Relaxed surfaces of Na8Bi7SbO24 (R3)

Miller indices refer to the conventional cell with roughly a = 11.1 Å, c = 16.1 Å. A slab's termination, or an adsorbate's site, needn't be the most stable one. Unless it was free, the lattice is the bulk crystal's, which may come from another functional.

A (0001) slab (14 Bi, 16 Na, 48 O and 2 Sb atoms), relaxed in r2SCAN with the first 32 atoms held:
80
Lattice="11.1068 0 0 -5.5534 9.6187 0 0 0 24.5404" pbc="T T F"
O 4.515 1.859 10.749
O 7.239 2.981 10.749
O 4.906 4.779 10.749
O 2.131 0.101 10.819
O 7.651 0.086 10.819
O 9.954 1.795 10.819
O 1.802 2.95 10.819
O -0.687 4.888 10.806
O 1.664 6.58 10.806
O 7.207 6.583 10.819
O 4.575 7.723 10.819
O -0.977 7.769 10.806
Na 0 0 11.828
Na 5.54 0.039 11.821
Na 2.817 4.801 11.821
Na 8.302 4.778 11.821
Na 2.771 1.61 12.713
Na 8.327 1.595 12.713
Na 0 6.412 12.713
Na 5.562 6.414 12.713
O 6.23 1.517 13.737
O -1.789 3.453 13.735
O 3.752 3.465 13.737
O 1.113 4.611 13.742
O 6.678 4.637 13.737
O -2.117 6.35 13.742
O 3.458 6.343 13.735
O 1.004 8.277 13.742
O -1.668 9.442 13.735
O 0.689 1.444 13.77
O -4.647 8.3 13.77
O 3.958 9.494 13.77
Na 0 0 7.717
Na 5.557 0.003 7.688
Na 2.778 4.805 7.688
Na 8.326 4.811 7.688
O 1.034 1.854 8.44
O -1.693 3.006 8.432
O 0.67 4.753 8.434
O 3.797 6.65 8.432
O -1.772 6.662 8.434
O -4.464 7.796 8.44
O 1.102 7.823 8.434
O -2.104 9.582 8.432
O 3.431 9.587 8.44
O 6.482 1.876 8.474
O 3.937 3.068 8.474
O 6.241 4.675 8.474
Bi 2.817 1.632 9.507
Bi 8.285 1.624 9.507
Bi 0 6.412 9.503
Bi 5.558 6.363 9.507
Bi -0.004 3.199 9.731
Sb 5.553 3.206 9.68
Bi -2.782 8.023 9.731
Bi 2.785 8.016 9.731
Bi 0.005 3.161 14.822
Bi 5.553 3.206 14.82
Bi -2.818 8.034 14.822
Bi 2.813 8.042 14.822
Sb 0 0 14.987
Bi -2.769 4.811 15.046
Bi 2.772 4.815 15.046
Bi -0.003 9.612 15.046
O -0.648 1.546 16.045
O 4.538 8.285 16.045
O -3.89 9.407 16.045
O 4.864 1.651 16.106
O 1.681 3.393 16.118
O 7.245 3.386 16.106
O -1.005 4.53 16.121
O 4.552 4.581 16.106
O -3.456 6.467 16.118
O 2.133 6.484 16.121
O -1.128 8.224 16.121
O 1.775 9.378 16.118
Na 2.747 1.566 16.843
Na 8.377 1.596 16.843
Na 0 6.412 16.829
Na 5.536 6.457 16.843
